Relaxed structures: Ba(110) on CaO(001) (rock salt structure)

The metal film is strained to fit the substrate, and the learned potential PET-MAD placed it. DFT then relaxed the substrate's upper half and the film's two nearest planes, with the rest of the film rigid.

The interface (24 Ba, 36 Ca and 36 O atoms), relaxed in r2SCAN+rVV10:
96
Lattice="-10.1394 0 0 -3.3798 -10.1394 0 0 0 31.981" pbc="T T F"
Ca -11.829 -8.45 5.5
Ca -8.45 -8.45 5.5
Ca -5.07 -8.45 5.5
O -10.139 -6.76 5.522
O -6.76 -6.76 5.522
O -3.38 -6.76 5.522
Ca -8.449 -5.07 5.5
Ca -5.07 -5.07 5.5
Ca -1.69 -5.07 5.5
O -10.139 -3.381 5.522
O -6.76 -3.381 5.522
O -3.38 -3.381 5.522
Ca -8.45 -1.69 5.5
Ca -5.07 -1.69 5.5
Ca -1.69 -1.69 5.5
O -6.76 -0.001 5.522
O -3.38 -0.001 5.522
O 0 -0.001 5.522
O -11.829 -8.45 7.859
O -8.45 -8.45 7.859
O -5.07 -8.45 7.859
Ca -10.139 -6.76 7.859
Ca -6.76 -6.76 7.859
Ca -3.38 -6.76 7.859
O -8.45 -5.07 7.859
O -5.07 -5.07 7.859
O -1.69 -5.07 7.859
Ca -10.139 -3.38 7.859
Ca -6.76 -3.38 7.859
Ca -3.38 -3.38 7.859
O -8.45 -1.69 7.859
O -5.07 -1.69 7.859
O -1.69 -1.69 7.859
Ca -6.76 0 7.859
Ca -3.38 0 7.859
Ca 0 0 7.859
Ca -11.83 -8.449 10.243
Ca -8.44 -5.07 10.247
Ca -8.448 -1.693 10.247
Ca -1.701 -1.691 10.246
O -6.761 -10.114 10.274
Ca -8.45 -8.453 10.264
Ca -5.07 -8.446 10.264
O -10.143 -6.752 10.262
O -6.76 -6.786 10.274
O -3.379 -6.749 10.275
Ca -5.078 -5.074 10.252
Ca -1.694 -5.068 10.266
O -10.137 -3.377 10.279
O -6.769 -3.356 10.265
O -3.375 -3.401 10.263
Ca -5.061 -1.687 10.253
O -10.134 -0.011 10.263
O -6.765 -0.015 10.277
O -11.829 -8.452 12.524
O -8.436 -5.061 12.533
O -1.703 -1.697 12.532
Ca -3.389 -10.138 12.593
Ca -10.134 -6.758 12.592
Ca -3.385 -6.757 12.639
O -5.103 -5.077 12.567
Ca -10.144 -3.383 12.627
Ca -6.734 -3.388 12.629
Ca -3.404 -3.376 12.627
O -5.041 -1.683 12.57
Ca -6.757 -0.002 12.636
O -5.028 -8.457 12.694
O -8.495 -8.445 12.7
Ca -6.769 -6.757 12.657
Ca -3.371 -0.005 12.655
O -11.815 -5.072 12.754
O -8.469 -1.687 12.833
Ba -11.691 -5.105 15.715
Ba -8.601 -1.671 15.663
Ba -4.519 -8.538 15.819
Ba -9.018 -8.368 15.803
Ba -6.316 -5.052 16.105
Ba -3.837 -1.732 16.102
Ba -11.835 -8.482 19.237
Ba -9.022 -5.103 19.328
Ba -1.13 -1.731 19.319
Ba -6.773 -8.488 19.419
Ba -3.942 -5.11 19.413
Ba -6.223 -1.723 19.408
Ba -9.305 -8.499 22.924
Ba -4.236 -8.499 22.924
Ba -11.558 -5.119 22.924
Ba -6.489 -5.119 22.924
Ba -8.742 -1.74 22.924
Ba -3.672 -1.74 22.924
Ba -11.84 -8.499 26.466
Ba -6.77 -8.499 26.466
Ba -9.024 -5.119 26.466
Ba -3.954 -5.119 26.466
Ba -6.207 -1.74 26.466
Ba -1.137 -1.74 26.466

The strained film alone (24 Ba atoms), relaxed in r2SCAN+rVV10:
24
Lattice="-10.1394 0 0 -3.3798 -10.1394 0 0 0 31.981" pbc="T T F"
Ba -9.232 -8.48 15.927
Ba -4.309 -8.472 15.934
Ba -11.561 -5.131 15.903
Ba -6.489 -5.062 15.919
Ba -3.674 -1.752 15.92
Ba -8.738 -1.681 15.892
Ba -11.84 -8.485 19.366
Ba -6.773 -8.488 19.395
Ba -9.018 -5.103 19.365
Ba -3.968 -5.113 19.363
Ba -6.198 -1.72 19.361
Ba -1.142 -1.73 19.361
Ba -9.305 -8.499 22.924
Ba -4.236 -8.499 22.924
Ba -11.558 -5.119 22.924
Ba -6.489 -5.119 22.924
Ba -8.742 -1.74 22.924
Ba -3.672 -1.74 22.924
Ba -11.84 -8.499 26.466
Ba -6.77 -8.499 26.466
Ba -9.024 -5.119 26.466
Ba -3.954 -5.119 26.466
Ba -6.207 -1.74 26.466
Ba -1.137 -1.74 26.466

The substrate's slab alone (36 Ca and 36 O atoms), relaxed in r2SCAN+rVV10:
72
Lattice="-10.1394 0 0 -3.3798 -10.1394 0 0 0 31.981" pbc="T T F"
Ca -11.829 -8.45 5.5
Ca -8.45 -8.45 5.5
Ca -5.07 -8.45 5.5
O -10.139 -6.76 5.522
O -6.76 -6.76 5.522
O -3.38 -6.76 5.522
Ca -8.449 -5.07 5.5
Ca -5.07 -5.07 5.5
Ca -1.69 -5.07 5.5
O -10.139 -3.381 5.522
O -6.76 -3.381 5.522
O -3.38 -3.381 5.522
Ca -8.45 -1.69 5.5
Ca -5.07 -1.69 5.5
Ca -1.69 -1.69 5.5
O -6.76 -0.001 5.522
O -3.38 -0.001 5.522
O 0 -0.001 5.522
O -11.829 -8.45 7.859
O -8.45 -8.45 7.859
O -5.07 -8.45 7.859
Ca -10.139 -6.76 7.859
Ca -6.76 -6.76 7.859
Ca -3.38 -6.76 7.859
O -8.45 -5.07 7.859
O -5.07 -5.07 7.859
O -1.69 -5.07 7.859
Ca -10.139 -3.38 7.859
Ca -6.76 -3.38 7.859
Ca -3.38 -3.38 7.859
O -8.45 -1.69 7.859
O -5.07 -1.69 7.859
O -1.69 -1.69 7.859
Ca -6.76 0 7.859
Ca -3.38 0 7.859
Ca 0 0 7.859
Ca -11.829 -8.45 10.257
Ca -8.45 -8.45 10.257
Ca -5.07 -8.45 10.257
O -10.139 -6.76 10.268
O -6.76 -6.76 10.268
O -3.38 -6.76 10.268
Ca -8.45 -5.07 10.257
Ca -5.07 -5.07 10.257
Ca -1.69 -5.07 10.257
O -10.139 -3.38 10.268
O -6.76 -3.38 10.268
O -3.38 -3.38 10.268
Ca -8.45 -1.69 10.257
Ca -5.07 -1.69 10.257
Ca -1.69 -1.69 10.257
O -6.76 0 10.268
O -3.38 0 10.268
O 0 0 10.268
O -11.829 -8.45 12.596
O -8.45 -8.45 12.596
O -5.07 -8.45 12.596
Ca -10.14 -6.76 12.62
Ca -6.76 -6.76 12.62
Ca -3.38 -6.76 12.62
O -8.45 -5.07 12.596
O -5.07 -5.07 12.596
O -1.69 -5.07 12.596
Ca -10.14 -3.38 12.62
Ca -6.76 -3.38 12.62
Ca -3.38 -3.38 12.62
O -8.449 -1.69 12.596
O -5.07 -1.69 12.596
O -1.69 -1.69 12.596
Ca -6.76 0 12.62
Ca -3.38 0 12.62
Ca 0 0 12.62

The strained film alone (24 Ba atoms), relaxed in r2SCAN+rVV10:
24
Lattice="-10.1394 0 0 -3.3798 -10.1394 0 0 0 31.981" pbc="T T F"
Ba -9.422 -9.976 15.004
Ba -4.353 -9.976 15.004
Ba -11.676 -6.596 15.004
Ba -6.606 -6.596 15.004
Ba -8.859 -3.216 15.004
Ba -3.789 -3.216 15.004
Ba -11.976 -9.965 18.422
Ba -6.906 -9.965 18.422
Ba -9.159 -6.585 18.422
Ba -4.09 -6.585 18.422
Ba -6.343 -3.205 18.422
Ba -1.273 -3.205 18.422
Ba -9.431 -9.975 21.98
Ba -4.361 -9.975 21.98
Ba -11.684 -6.595 21.98
Ba -6.615 -6.595 21.98
Ba -8.868 -3.215 21.98
Ba -3.798 -3.215 21.98
Ba -11.966 -9.975 25.522
Ba -6.896 -9.975 25.522
Ba -9.149 -6.595 25.522
Ba -4.08 -6.595 25.522
Ba -6.333 -3.215 25.522
Ba -1.263 -3.215 25.522
